Relaxed structures from a DFT study of these cases:
- (dimethylamino)trimethylsilane adsorbed on Ru(0001), with a quarter layer of O in hcp hollows (2×2)
- the reaction SiMe3(NMe2) → C5H14NSi* + H* (by C-H scission, on the surface's metal atoms; SiMe3(NMe2) = (dimethylamino)trimethylsilane) on Ru(0001), with a quarter layer of O in hcp hollows (2×2)
- the reaction SiMe3(NMe2) → SiMe3* + NMe2* (SiMe3(NMe2) = (dimethylamino)trimethylsilane) on Ru(0001), with a quarter layer of O in hcp hollows (2×2)

They can include metastable forms and reference structures, such as a clean host or a free molecule. Learned potentials proposed many of the starting structures, and made any amorphous part.

A slab (C5H15NO4Ru64Si), relaxed in r2SCAN+rVV10 with the first 32 atoms held:
90
Lattice="10.788 0 0 -5.394 9.3427 0 0 0 27.5" pbc="T T F"
Ru 0 1.557 6
Ru 2.697 1.557 6
Ru 5.394 1.557 6
Ru 8.091 1.557 6
Ru -1.348 3.893 6
Ru 1.348 3.893 6
Ru 4.045 3.893 6
Ru 6.743 3.893 6
Ru -2.697 6.228 6
Ru 0 6.228 6
Ru 2.697 6.228 6
Ru 5.394 6.228 6
Ru -4.045 8.564 6
Ru -1.348 8.564 6
Ru 1.348 8.564 6
Ru 4.045 8.564 6
Ru 1.348 0.779 8.126
Ru 4.045 0.779 8.126
Ru 6.743 0.779 8.126
Ru 9.44 0.779 8.126
Ru 0 3.114 8.126
Ru 2.697 3.114 8.126
Ru 5.394 3.114 8.126
Ru 8.091 3.114 8.126
Ru -1.348 5.45 8.126
Ru 1.348 5.45 8.126
Ru 4.045 5.45 8.126
Ru 6.743 5.45 8.126
Ru -2.697 7.786 8.126
Ru 0 7.786 8.126
Ru 2.697 7.786 8.126
Ru 5.394 7.786 8.126
Ru 0.001 1.556 10.226
Ru 5.387 1.559 10.218
Ru -2.703 6.234 10.217
Ru 2.693 6.231 10.216
Ru 2.686 1.528 10.291
Ru 8.083 1.529 10.27
Ru -1.33 3.914 10.268
Ru 1.324 3.908 10.278
Ru 4.067 3.908 10.283
Ru 6.712 3.91 10.274
Ru -0.003 6.199 10.271
Ru 5.39 6.203 10.285
Ru -4.027 8.589 10.289
Ru -1.375 8.582 10.265
Ru 1.373 8.581 10.272
Ru 4.021 8.578 10.277
Ru 3.987 0.722 12.347
Ru 2.694 3.119 12.311
Ru 8.087 3.116 12.266
Ru -0.025 3.218 12.343
Ru 0.002 7.786 12.263
Ru 5.393 7.787 12.288
Ru -2.685 7.859 12.348
Ru 1.446 0.712 12.446
Ru 6.818 0.732 12.374
Ru 9.342 0.737 12.355
Ru 5.402 3.205 12.367
Ru -1.272 5.405 12.369
Ru 1.261 5.419 12.362
Ru 4.126 5.411 12.369
Ru 6.658 5.401 12.372
Ru 2.694 7.875 12.371
O -0.053 1.591 13.473
O 5.387 1.56 13.517
O -2.704 6.212 13.508
O 2.692 6.224 13.509
H 1.944 3.326 14.207
H 3.575 2.604 14.707
H 6.027 7.908 14.775
H -2.354 8.015 14.944
C 2.64 3.061 15.045
N 1.728 0.283 15.316
H 5.043 9.284 15.328
H 3.84 0.191 15.37
H 2.881 4.012 15.525
C -4.814 8.745 15.498
H -0.657 2.515 15.56
C -2.421 8.902 15.58
Si 1.688 1.864 16.128
C -0.05 2.439 16.462
H 5.95 8.288 16.499
H -2.362 8.561 16.624
H -0.005 3.429 16.925
H -0.557 1.774 17.166
H 3.648 1.536 17.655
C 2.584 1.75 17.769
H 2.493 2.702 18.299
H 2.151 0.978 18.41

A slab (C5H15NO4Ru64Si), relaxed in r2SCAN+rVV10 with the first 32 atoms held:
90
Lattice="10.788 0 0 -5.394 9.3427 0 0 0 27.5" pbc="T T F"
Ru 0 1.557 6
Ru 2.697 1.557 6
Ru 5.394 1.557 6
Ru 8.091 1.557 6
Ru -1.348 3.893 6
Ru 1.348 3.893 6
Ru 4.045 3.893 6
Ru 6.743 3.893 6
Ru -2.697 6.228 6
Ru 0 6.228 6
Ru 2.697 6.228 6
Ru 5.394 6.228 6
Ru -4.045 8.564 6
Ru -1.348 8.564 6
Ru 1.348 8.564 6
Ru 4.045 8.564 6
Ru 1.348 0.779 8.126
Ru 4.045 0.779 8.126
Ru 6.743 0.779 8.126
Ru 9.44 0.779 8.126
Ru 0 3.114 8.126
Ru 2.697 3.114 8.126
Ru 5.394 3.114 8.126
Ru 8.091 3.114 8.126
Ru -1.348 5.45 8.126
Ru 1.348 5.45 8.126
Ru 4.045 5.45 8.126
Ru 6.743 5.45 8.126
Ru -2.697 7.786 8.126
Ru 0 7.786 8.126
Ru 2.697 7.786 8.126
Ru 5.394 7.786 8.126
Ru -0.006 1.559 10.217
Ru 5.39 1.558 10.217
Ru -2.702 6.232 10.218
Ru 2.691 6.238 10.224
Ru 2.692 1.527 10.276
Ru 8.087 1.531 10.268
Ru -1.326 3.911 10.274
Ru 1.319 3.907 10.272
Ru 4.068 3.906 10.269
Ru 6.715 3.91 10.273
Ru -0.005 6.204 10.278
Ru 5.391 6.205 10.278
Ru -4.026 8.581 10.283
Ru -1.374 8.579 10.285
Ru 1.373 8.575 10.285
Ru 4.015 8.577 10.287
Ru 2.692 3.117 12.268
Ru 8.088 3.12 12.266
Ru 4.119 5.385 12.347
Ru -0.002 7.791 12.289
Ru 5.389 7.788 12.31
Ru 1.427 0.745 12.367
Ru 3.956 0.736 12.372
Ru 6.81 0.753 12.353
Ru 9.354 0.758 12.35
Ru -0.005 3.21 12.374
Ru 5.389 3.21 12.369
Ru -1.278 5.408 12.372
Ru 1.26 5.396 12.359
Ru 6.667 5.397 12.363
Ru -2.696 7.881 12.37
Ru 2.687 7.903 12.416
O -0.007 1.557 13.514
O 5.373 1.566 13.507
O -2.707 6.234 13.509
O 2.694 6.191 13.476
H 5.139 7.082 14.215
H 0.466 8.235 14.739
H 5.377 8.838 14.744
H 7.117 0.973 14.982
C 5.303 7.795 15.064
H 1.14 6.741 15.427
N 2.448 8.389 15.435
H 8.812 0.921 15.477
H 6.255 7.503 15.512
C 1.115 7.823 15.54
H 3.168 5.232 15.601
C 7.825 0.488 15.661
Si 3.817 7.568 16.189
C 3.452 5.771 16.504
H 0.622 8.077 16.491
H 7.518 0.739 16.687
H 4.348 5.296 16.913
H 2.656 5.654 17.243
H 9.96 0.079 17.696
C 4.228 8.391 17.821
H 5.026 7.84 18.324
H 3.363 8.4 18.49

A slab (C5H15NO4Ru64Si), relaxed in r2SCAN+rVV10 with the first 32 atoms held:
90
Lattice="10.788 0 0 -5.394 9.3427 0 0 0 27.5" pbc="T T F"
Ru 0 1.557 6
Ru 2.697 1.557 6
Ru 5.394 1.557 6
Ru 8.091 1.557 6
Ru -1.348 3.893 6
Ru 1.348 3.893 6
Ru 4.045 3.893 6
Ru 6.743 3.893 6
Ru -2.697 6.228 6
Ru 0 6.228 6
Ru 2.697 6.228 6
Ru 5.394 6.228 6
Ru -4.045 8.564 6
Ru -1.348 8.564 6
Ru 1.348 8.564 6
Ru 4.045 8.564 6
Ru 1.348 0.779 8.126
Ru 4.045 0.779 8.126
Ru 6.743 0.779 8.126
Ru 9.44 0.779 8.126
Ru 0 3.114 8.126
Ru 2.697 3.114 8.126
Ru 5.394 3.114 8.126
Ru 8.091 3.114 8.126
Ru -1.348 5.45 8.126
Ru 1.348 5.45 8.126
Ru 4.045 5.45 8.126
Ru 6.743 5.45 8.126
Ru -2.697 7.786 8.126
Ru 0 7.786 8.126
Ru 2.697 7.786 8.126
Ru 5.394 7.786 8.126
Ru -0.001 1.557 10.219
Ru 5.38 1.554 10.231
Ru -2.702 6.235 10.218
Ru 2.691 6.231 10.215
Ru 2.704 1.527 10.294
Ru 8.093 1.529 10.267
Ru -1.323 3.912 10.272
Ru 1.322 3.907 10.281
Ru 4.064 3.908 10.275
Ru 6.72 3.913 10.265
Ru -0.004 6.204 10.285
Ru 5.389 6.198 10.268
Ru -4.023 8.584 10.261
Ru -1.371 8.591 10.29
Ru 1.367 8.58 10.275
Ru 4.016 8.58 10.269
Ru 1.391 0.723 12.342
Ru 2.69 3.118 12.308
Ru 8.089 3.115 12.264
Ru 5.413 3.221 12.339
Ru -2.722 7.849 12.337
Ru -0.004 7.784 12.286
Ru 5.383 7.784 12.258
Ru 6.835 0.74 12.351
Ru 9.355 0.73 12.374
Ru -0.014 3.205 12.366
Ru -1.272 5.401 12.371
Ru 1.259 5.409 12.368
Ru 4.122 5.421 12.358
Ru 6.656 5.403 12.368
Ru 2.693 7.874 12.369
Ru 3.934 0.702 12.511
O -0.004 1.564 13.519
O 5.465 1.611 13.476
O -2.699 6.207 13.511
O 2.69 6.224 13.51
H 3.384 3.437 14.201
H 1.796 2.643 14.723
H -0.686 7.825 14.773
H -3.065 8.042 14.84
N 3.688 0.301 15.106
C 2.741 3.085 15.05
H 0.365 9.215 15.149
H 1.569 0.25 15.233
H 6 2.836 15.443
C -0.583 8.736 15.385
C -2.964 8.951 15.438
H 2.508 4.001 15.6
Si 3.766 1.859 16.015
C 5.498 2.462 16.334
H -0.572 8.41 16.436
H -2.986 8.651 16.493
H 6.124 1.682 16.774
H 5.44 3.276 17.061
H 1.897 1.402 17.632
C 2.965 1.614 17.692
H 3.44 0.807 18.258
H 3.089 2.532 18.273

A slab (C5H15NO4Ru64Si), relaxed in r2SCAN+rVV10 with the first 32 atoms held:
90
Lattice="10.788 0 0 -5.394 9.3427 0 0 0 27.5" pbc="T T F"
Ru 0 1.557 6
Ru 2.697 1.557 6
Ru 5.394 1.557 6
Ru 8.091 1.557 6
Ru -1.348 3.893 6
Ru 1.348 3.893 6
Ru 4.045 3.893 6
Ru 6.743 3.893 6
Ru -2.697 6.228 6
Ru 0 6.228 6
Ru 2.697 6.228 6
Ru 5.394 6.228 6
Ru -4.045 8.564 6
Ru -1.348 8.564 6
Ru 1.348 8.564 6
Ru 4.045 8.564 6
Ru 1.348 0.779 8.126
Ru 4.045 0.779 8.126
Ru 6.743 0.779 8.126
Ru 9.44 0.779 8.126
Ru 0 3.114 8.126
Ru 2.697 3.114 8.126
Ru 5.394 3.114 8.126
Ru 8.091 3.114 8.126
Ru -1.348 5.45 8.126
Ru 1.348 5.45 8.126
Ru 4.045 5.45 8.126
Ru 6.743 5.45 8.126
Ru -2.697 7.786 8.126
Ru 0 7.786 8.126
Ru 2.697 7.786 8.126
Ru 5.394 7.786 8.126
Ru -0.004 1.572 10.231
Ru 5.388 1.562 10.215
Ru -2.697 6.23 10.22
Ru 2.688 6.23 10.219
Ru 2.692 1.534 10.275
Ru 8.086 1.534 10.275
Ru -1.319 3.901 10.293
Ru 1.314 3.899 10.288
Ru 4.066 3.909 10.284
Ru 6.717 3.908 10.281
Ru -0.007 6.199 10.259
Ru 5.389 6.196 10.271
Ru -4.02 8.576 10.266
Ru -1.378 8.582 10.268
Ru 1.372 8.584 10.267
Ru 4.017 8.574 10.264
Ru 1.426 0.718 12.349
Ru 9.355 0.709 12.338
Ru 2.696 3.119 12.285
Ru 8.085 3.119 12.307
Ru -1.282 5.443 12.34
Ru 1.281 5.443 12.334
Ru -0.005 7.796 12.257
Ru 5.392 7.787 12.263
Ru 3.966 0.738 12.368
Ru 6.805 0.728 12.358
Ru 5.385 3.213 12.368
Ru 4.125 5.409 12.371
Ru 6.655 5.416 12.365
Ru -2.698 7.884 12.374
Ru 2.694 7.886 12.368
Ru 0.011 3.252 12.529
O -0.012 1.461 13.478
O 5.392 1.566 13.51
O -2.708 6.229 13.519
O 2.713 6.241 13.512
H 8.101 2.372 14.21
H 8.043 4.139 14.746
H 2.331 3.728 14.762
H 0.918 5.644 14.816
H 1.679 2.099 15.087
C 8.134 3.097 15.065
N 0.238 3.651 15.05
H -0.802 5.498 15.21
C 1.593 3.153 15.345
H 9.746 0.355 15.4
C 0.189 5.084 15.405
H 7.24 2.85 15.644
Si -1.058 2.785 15.978
C 10.051 0.969 16.247
H 0.315 0.754 16.449
H 1.853 3.288 16.405
H 0.441 5.236 16.462
H 9.48 0.651 17.124
C -1.182 3.569 17.677
H -1.534 4.601 17.652
H -0.227 3.549 18.209
H 8.895 2.99 18.271

A slab (C5H15NO4Ru64Si), relaxed in r2SCAN+rVV10 with the first 32 atoms held:
90
Lattice="10.788 0 0 -5.394 9.3427 0 0 0 27.5" pbc="T T F"
Ru 0 1.557 6
Ru 2.697 1.557 6
Ru 5.394 1.557 6
Ru 8.091 1.557 6
Ru -1.348 3.893 6
Ru 1.348 3.893 6
Ru 4.045 3.893 6
Ru 6.743 3.893 6
Ru -2.697 6.228 6
Ru 0 6.228 6
Ru 2.697 6.228 6
Ru 5.394 6.228 6
Ru -4.045 8.564 6
Ru -1.348 8.564 6
Ru 1.348 8.564 6
Ru 4.045 8.564 6
Ru 1.348 0.779 8.126
Ru 4.045 0.779 8.126
Ru 6.743 0.779 8.126
Ru 9.44 0.779 8.126
Ru 0 3.114 8.126
Ru 2.697 3.114 8.126
Ru 5.394 3.114 8.126
Ru 8.091 3.114 8.126
Ru -1.348 5.45 8.126
Ru 1.348 5.45 8.126
Ru 4.045 5.45 8.126
Ru 6.743 5.45 8.126
Ru -2.697 7.786 8.126
Ru 0 7.786 8.126
Ru 2.697 7.786 8.126
Ru 5.394 7.786 8.126
Ru -0.005 1.56 10.218
Ru 5.39 1.561 10.218
Ru -2.702 6.231 10.217
Ru 2.692 6.232 10.217
Ru 2.694 1.53 10.277
Ru 8.088 1.529 10.276
Ru -1.326 3.911 10.278
Ru 1.322 3.907 10.28
Ru 4.067 3.908 10.279
Ru 6.715 3.909 10.278
Ru -0.005 6.201 10.277
Ru 5.39 6.201 10.277
Ru -4.023 8.58 10.278
Ru -1.375 8.58 10.278
Ru 1.372 8.582 10.275
Ru 4.019 8.581 10.276
Ru 2.693 3.117 12.312
Ru 8.088 3.116 12.274
Ru -0.001 7.788 12.274
Ru 5.39 7.788 12.274
Ru 1.419 0.726 12.362
Ru 3.969 0.725 12.363
Ru 6.82 0.735 12.372
Ru 9.356 0.734 12.373
Ru -0.016 3.209 12.365
Ru 5.404 3.21 12.364
Ru -1.274 5.408 12.373
Ru 1.258 5.419 12.362
Ru 4.127 5.419 12.361
Ru 6.66 5.407 12.373
Ru -2.699 7.88 12.373
Ru 2.694 7.881 12.371
O -0.003 1.562 13.503
O 5.392 1.562 13.503
O -2.702 6.232 13.505
O 2.69 6.232 13.508
H 2.629 3.839 14.174
H 3.628 2.442 14.849
H 1.827 2.386 14.947
C 2.711 3.024 14.94
H 4.128 5.944 15.653
H 1.224 5.826 15.778
H 5.187 4.614 16.104
H 0.319 4.471 16.44
C 4.296 5.169 16.406
Si 2.782 4.091 16.516
C 1.21 5.085 16.584
H 4.506 5.663 17.358
H 1.11 5.619 17.531
H 4.233 1.402 17.652
H 1.693 1.291 17.796
N 2.897 3.046 17.887
H 4.997 2.986 17.885
H 0.822 2.805 18.105
C 4.147 2.367 18.175
C 1.747 2.266 18.305
H 4.229 2.166 19.249
H 1.796 2.07 19.382

A slab (C5H15NO4Ru64Si), relaxed in r2SCAN+rVV10 with the first 32 atoms held:
90
Lattice="10.788 0 0 -5.394 9.3427 0 0 0 27.5" pbc="T T F"
Ru 0 1.557 6
Ru 2.697 1.557 6
Ru 5.394 1.557 6
Ru 8.091 1.557 6
Ru -1.348 3.893 6
Ru 1.348 3.893 6
Ru 4.045 3.893 6
Ru 6.743 3.893 6
Ru -2.697 6.228 6
Ru 0 6.228 6
Ru 2.697 6.228 6
Ru 5.394 6.228 6
Ru -4.045 8.564 6
Ru -1.348 8.564 6
Ru 1.348 8.564 6
Ru 4.045 8.564 6
Ru 1.348 0.779 8.126
Ru 4.045 0.779 8.126
Ru 6.743 0.779 8.126
Ru 9.44 0.779 8.126
Ru 0 3.114 8.126
Ru 2.697 3.114 8.126
Ru 5.394 3.114 8.126
Ru 8.091 3.114 8.126
Ru -1.348 5.45 8.126
Ru 1.348 5.45 8.126
Ru 4.045 5.45 8.126
Ru 6.743 5.45 8.126
Ru -2.697 7.786 8.126
Ru 0 7.786 8.126
Ru 2.697 7.786 8.126
Ru 5.394 7.786 8.126
Ru -0.003 1.561 10.217
Ru 5.387 1.562 10.218
Ru -2.701 6.233 10.212
Ru 2.693 6.23 10.22
Ru 2.694 1.541 10.293
Ru 8.088 1.531 10.269
Ru -1.328 3.913 10.274
Ru 1.339 3.901 10.296
Ru 4.049 3.901 10.295
Ru 6.716 3.912 10.274
Ru -0.003 6.2 10.275
Ru 5.391 6.2 10.274
Ru -4.025 8.581 10.275
Ru -1.374 8.581 10.275
Ru 1.371 8.581 10.271
Ru 4.019 8.58 10.27
Ru 8.087 3.117 12.269
Ru -0.001 7.786 12.27
Ru 5.388 7.787 12.27
Ru 1.42 0.721 12.363
Ru 3.97 0.723 12.364
Ru 6.825 0.735 12.361
Ru 9.353 0.735 12.361
Ru 2.694 3.089 12.392
Ru -0.015 3.214 12.355
Ru 5.405 3.216 12.355
Ru -1.273 5.408 12.37
Ru 1.265 5.418 12.363
Ru 4.125 5.418 12.362
Ru 6.664 5.409 12.37
Ru -2.7 7.872 12.363
Ru 2.695 7.884 12.366
O -0.017 1.572 13.48
O 5.408 1.574 13.48
O -2.698 6.234 13.511
O 2.695 6.247 13.503
H 1.521 4.715 14.935
H 3.897 4.703 14.916
H -1.253 9.104 14.93
H -4.253 9.173 14.998
N 2.7 2.959 15.064
H 0.594 3.219 15.162
H 4.804 3.207 15.209
C 1.503 3.749 15.442
C 3.892 3.752 15.451
C 4.183 0.345 15.854
C 1.159 0.416 15.921
H 5.139 0.867 15.877
H 0.229 0.981 15.974
Si 2.7 1.445 16.097
H 1.483 3.95 16.521
H 3.883 3.982 16.524
H -1.231 8.976 16.687
H -4.22 9.049 16.754
C 2.775 1.988 17.897
H 3.722 2.459 18.164
H 1.965 2.652 18.204
H 2.689 1.081 18.501

A slab (C5H15NO4Ru64Si), relaxed in r2SCAN+rVV10 with the first 32 atoms held:
90
Lattice="10.788 0 0 -5.394 9.3427 0 0 0 27.5" pbc="T T F"
Ru 0 1.557 6
Ru 2.697 1.557 6
Ru 5.394 1.557 6
Ru 8.091 1.557 6
Ru -1.348 3.893 6
Ru 1.348 3.893 6
Ru 4.045 3.893 6
Ru 6.743 3.893 6
Ru -2.697 6.228 6
Ru 0 6.228 6
Ru 2.697 6.228 6
Ru 5.394 6.228 6
Ru -4.045 8.564 6
Ru -1.348 8.564 6
Ru 1.348 8.564 6
Ru 4.045 8.564 6
Ru 1.348 0.779 8.126
Ru 4.045 0.779 8.126
Ru 6.743 0.779 8.126
Ru 9.44 0.779 8.126
Ru 0 3.114 8.126
Ru 2.697 3.114 8.126
Ru 5.394 3.114 8.126
Ru 8.091 3.114 8.126
Ru -1.348 5.45 8.126
Ru 1.348 5.45 8.126
Ru 4.045 5.45 8.126
Ru 6.743 5.45 8.126
Ru -2.697 7.786 8.126
Ru 0 7.786 8.126
Ru 2.697 7.786 8.126
Ru 5.394 7.786 8.126
Ru -0.007 1.561 10.219
Ru 5.39 1.562 10.218
Ru -2.7 6.232 10.216
Ru 2.69 6.234 10.218
Ru 2.694 1.533 10.274
Ru 8.087 1.535 10.268
Ru -1.325 3.91 10.271
Ru 1.321 3.908 10.27
Ru 4.064 3.909 10.264
Ru 6.722 3.906 10.263
Ru -0.004 6.204 10.271
Ru 5.391 6.212 10.278
Ru -4.041 8.571 10.282
Ru -1.371 8.584 10.275
Ru 1.363 8.585 10.27
Ru 4.034 8.571 10.281
Ru 2.7 3.122 12.268
Ru 8.084 3.12 12.267
Ru -0.002 7.788 12.271
Ru 1.429 0.745 12.361
Ru 3.962 0.739 12.37
Ru 6.819 0.743 12.362
Ru 9.358 0.745 12.364
Ru -0.003 3.213 12.366
Ru 5.393 3.198 12.358
Ru -1.268 5.409 12.366
Ru 1.259 5.406 12.363
Ru 4.084 5.384 12.381
Ru 6.701 5.386 12.384
Ru 5.392 7.82 12.396
Ru -2.687 7.884 12.361
Ru 2.685 7.882 12.366
H 5.387 6.268 13.335
O -0.002 1.577 13.503
O 5.389 1.561 13.504
O -2.651 6.245 13.514
O 2.646 6.232 13.504
C 5.588 8.048 14.774
H 2.959 8.545 14.786
H -5.173 9.136 14.784
H -4.229 7.573 14.879
H 3.631 4.298 15.16
H 6.587 4.915 15.234
N 4.61 7.506 15.571
C 3.422 8.309 15.761
C 3.439 4.78 16.124
H 2.446 5.23 16.071
H 3.66 9.265 16.241
C 6.455 5.281 16.255
H 2.684 7.779 16.361
Si 4.772 6.016 16.532
H 7.272 5.973 16.471
H 3.421 4.002 16.892
H 6.563 4.421 16.922
C 4.594 6.554 18.315
H 3.62 7.001 18.52
H 5.362 7.283 18.584
H 4.705 5.692 18.977

A slab (C5H15NO4Ru64Si), relaxed in r2SCAN+rVV10 with the first 32 atoms held:
90
Lattice="10.788 0 0 -5.394 9.3427 0 0 0 27.5" pbc="T T F"
Ru 0 1.557 6
Ru 2.697 1.557 6
Ru 5.394 1.557 6
Ru 8.091 1.557 6
Ru -1.348 3.893 6
Ru 1.348 3.893 6
Ru 4.045 3.893 6
Ru 6.743 3.893 6
Ru -2.697 6.228 6
Ru 0 6.228 6
Ru 2.697 6.228 6
Ru 5.394 6.228 6
Ru -4.045 8.564 6
Ru -1.348 8.564 6
Ru 1.348 8.564 6
Ru 4.045 8.564 6
Ru 1.348 0.779 8.126
Ru 4.045 0.779 8.126
Ru 6.743 0.779 8.126
Ru 9.44 0.779 8.126
Ru 0 3.114 8.126
Ru 2.697 3.114 8.126
Ru 5.394 3.114 8.126
Ru 8.091 3.114 8.126
Ru -1.348 5.45 8.126
Ru 1.348 5.45 8.126
Ru 4.045 5.45 8.126
Ru 6.743 5.45 8.126
Ru -2.697 7.786 8.126
Ru 0 7.786 8.126
Ru 2.697 7.786 8.126
Ru 5.394 7.786 8.126
Ru 8.075 1.532 10.24
Ru 5.393 1.56 10.224
Ru -1.333 3.917 10.244
Ru -2.691 6.228 10.223
Ru 2.685 6.236 10.216
Ru -4.016 8.578 10.248
Ru 0.008 1.563 10.252
Ru 2.684 1.55 10.252
Ru 1.34 3.908 10.268
Ru 4.059 3.903 10.287
Ru 6.713 3.905 10.279
Ru 0.002 6.2 10.277
Ru 5.394 6.208 10.283
Ru -1.373 8.561 10.266
Ru 1.377 8.572 10.274
Ru 4.023 8.568 10.264
Ru 4.035 0.783 12.304
Ru 9.401 0.803 12.313
Ru -0.026 3.145 12.341
Ru 2.652 3.099 12.284
Ru 8.138 3.084 12.261
Ru -0.003 7.783 12.273
Ru 5.381 7.811 12.271
Ru 1.41 0.747 12.37
Ru 6.79 0.722 12.356
Ru 5.391 3.219 12.382
Ru -1.284 5.443 12.364
Ru 1.255 5.408 12.375
Ru 4.112 5.404 12.371
Ru 6.668 5.405 12.367
Ru -2.714 7.894 12.441
Ru 2.681 7.889 12.364
O 5.419 1.586 13.53
O -2.707 6.187 13.532
O 2.689 6.237 13.495
O 9.382 2.351 13.866
N -3.488 8.955 14.116
H 5.289 8.09 14.21
H 3.701 0.585 14.711
C -4.559 8.243 14.808
C -2.503 9.336 15.136
H 6.564 7.267 15.174
Si 9.163 2.414 15.526
H 7.084 3.745 15.484
H 7.337 0.768 15.576
H -2.292 4.801 15.565
H -2.074 8.435 15.593
H -4.927 8.844 15.65
H 3.491 9.284 15.718
H 0.765 1.896 15.794
H 2.412 0.588 15.923
C 8.074 3.863 15.935
C 8.33 0.827 16.034
H 0.468 3.613 16.014
C 0.08 2.618 16.245
H 7.945 3.949 17.018
H 8.201 0.78 17.119
H 0.099 2.485 17.33
